Relaxed surfaces of TaPd6Ag (P4/mmm)

Miller indices refer to the conventional cell with roughly a = 3.9 Å, c = 7.9 Å. A slab's termination, or an adsorbate's site, needn't be the most stable one. Unless it was free, the lattice is the bulk crystal's, which may come from another functional.

A (001) slab (2 Ag, 12 Pd and 2 Ta atoms), relaxed in r2SCAN with the first 8 atoms held:
16
Lattice="3.9701 0 0 0 3.9701 0 0 0 28.4818" pbc="T T F"
Pd 1.985 0 11.183
Pd 0 1.985 11.183
Pd 0 0 13.222
Ag 1.985 1.985 13.222
Pd 1.985 0 15.26
Pd 0 1.985 15.26
Ta 0 0 17.127
Pd 1.985 1.985 17.127
Pd 1.985 0 7.485
Pd 0 1.985 7.485
Ta 0 0 9.318
Pd 1.985 1.985 9.305
Pd 1.985 0 18.99
Pd 0 1.985 18.99
Pd 0 0 20.956
Ag 1.985 1.985 21.038

A (112) slab (5 Ag, 30 Pd and 5 Ta atoms), relaxed in r2SCAN:
40
Lattice="5.6145 0 0 0 9.6189 0 0 0 24.1183" pbc="T T F"
Pd 1.422 0.669 7.499
Pd 4.192 0.669 7.499
Pd 0 3.192 7.525
Ag 2.807 3.179 7.476
Pd 1.407 5.677 7.505
Pd 4.208 5.677 7.505
Pd 0 7.954 7.471
Ta 2.807 8.1 7.754
Ta 0 6.324 9.675
Pd 2.807 1.545 9.752
Ag 0 1.557 9.792
Pd 1.397 4.022 9.82
Pd 4.218 4.022 9.82
Pd 2.807 6.343 9.767
Pd 1.388 8.683 9.783
Pd 4.226 8.683 9.783
Pd 1.404 7.022 12.005
Pd 4.211 7.022 12.005
Pd 1.404 2.384 12.114
Pd 4.211 2.384 12.114
Pd 0 4.703 12.059
Ta 2.807 4.703 12.059
Pd 0 9.513 12.059
Ag 2.807 9.513 12.059
Pd 1.388 0.723 14.335
Pd 4.226 0.723 14.335
Pd 1.397 5.384 14.299
Pd 4.218 5.384 14.299
Ag 0 7.849 14.326
Ta 0 3.083 14.443
Pd 2.807 3.063 14.352
Pd 2.807 7.861 14.366
Ta 2.807 1.306 16.365
Pd 0 1.452 16.647
Pd 1.407 3.729 16.613
Pd 4.208 3.729 16.613
Pd 0 6.214 16.593
Ag 2.807 6.227 16.643
Pd 1.422 8.737 16.62
Pd 4.192 8.737 16.62

A (113) slab (12 Ag, 72 Pd and 12 Ta atoms), relaxed in r2SCAN:
96
Lattice="5.6145 0 0 0 22.9719 0 0 0 26.3534" pbc="T T F"
Ag 0 0.662 7.544
Pd 2.807 0.794 7.577
Pd 1.39 3.112 7.972
Pd 4.224 3.112 7.972
Pd 1.427 14.621 8.009
Pd 4.188 14.621 8.009
Pd 2.807 5.322 8.389
Pd 0 16.822 8.371
Ta 0 5.41 8.695
Ta 2.807 16.865 8.687
Pd 1.428 19.069 8.84
Pd 4.187 19.069 8.84
Pd 1.387 7.589 8.861
Pd 4.228 7.589 8.861
Ag 2.807 21.532 9.231
Ag 0 10.036 9.334
Pd 0 21.483 9.289
Pd 2.807 10.01 9.365
Pd 1.409 0.977 9.937
Pd 4.206 0.977 9.937
Pd 1.421 12.44 9.867
Pd 4.193 12.44 9.867
Ta 2.807 3.273 10.216
Ta 0 14.748 10.24
Pd 0 3.269 10.328
Pd 2.807 14.717 10.333
Pd 1.421 5.555 10.798
Pd 4.193 5.555 10.798
Pd 1.39 17.04 10.785
Pd 4.225 17.04 10.785
Pd 0 7.983 11.246
Pd 2.807 19.496 11.212
Ag 2.807 7.992 11.284
Ag 0 19.474 11.267
Pd 1.412 10.396 11.802
Pd 4.203 10.396 11.802
Pd 1.398 21.872 11.767
Pd 4.217 21.872 11.767
Pd 0 12.682 12.207
Ta 2.807 12.668 12.219
Ta 0 1.196 12.278
Pd 2.807 1.19 12.258
Pd 1.401 14.965 12.642
Pd 4.213 14.965 12.642
Pd 1.407 3.48 12.651
Pd 4.208 3.48 12.651
Ag 0 5.9 13.186
Pd 2.807 5.916 13.185
Pd 0 17.386 13.168
Ag 2.807 17.402 13.167
Pd 1.406 8.337 13.712
Pd 4.209 8.337 13.712
Pd 1.401 19.822 13.703
Pd 4.214 19.822 13.703
Ta 0 10.634 14.135
Pd 2.807 10.62 14.146
Pd 0 22.112 14.096
Ta 2.807 22.105 14.075
Pd 1.41 1.43 14.586
Pd 4.205 1.43 14.586
Pd 1.396 12.906 14.551
Pd 4.219 12.906 14.551
Pd 0 3.806 15.141
Ag 2.807 3.827 15.087
Ag 0 15.31 15.07
Pd 2.807 15.319 15.107
Pd 1.418 6.261 15.568
Pd 4.197 6.261 15.568
Pd 1.386 17.746 15.556
Pd 4.228 17.746 15.556
Pd 0 8.585 16.021
Pd 2.807 20.032 16.025
Ta 2.807 8.553 16.114
Ta 0 20.029 16.137
Pd 1.399 22.325 16.416
Pd 4.216 22.325 16.416
Pd 1.386 10.862 16.486
Pd 4.228 10.862 16.486
Pd 0 13.292 16.988
Ag 2.807 13.266 17.019
Ag 0 1.77 17.123
Pd 2.807 1.819 17.064
Pd 1.379 4.233 17.514
Pd 4.235 4.233 17.514
Pd 1.42 15.713 17.493
Pd 4.194 15.713 17.493
Ta 0 6.437 17.666
Ta 2.807 17.892 17.658
Pd 2.807 6.48 17.982
Pd 0 17.98 17.964
Pd 1.381 8.681 18.345
Pd 4.234 8.681 18.345
Pd 1.417 20.19 18.381
Pd 4.197 20.19 18.381
Pd 0 22.508 18.776
Ag 2.807 22.64 18.809
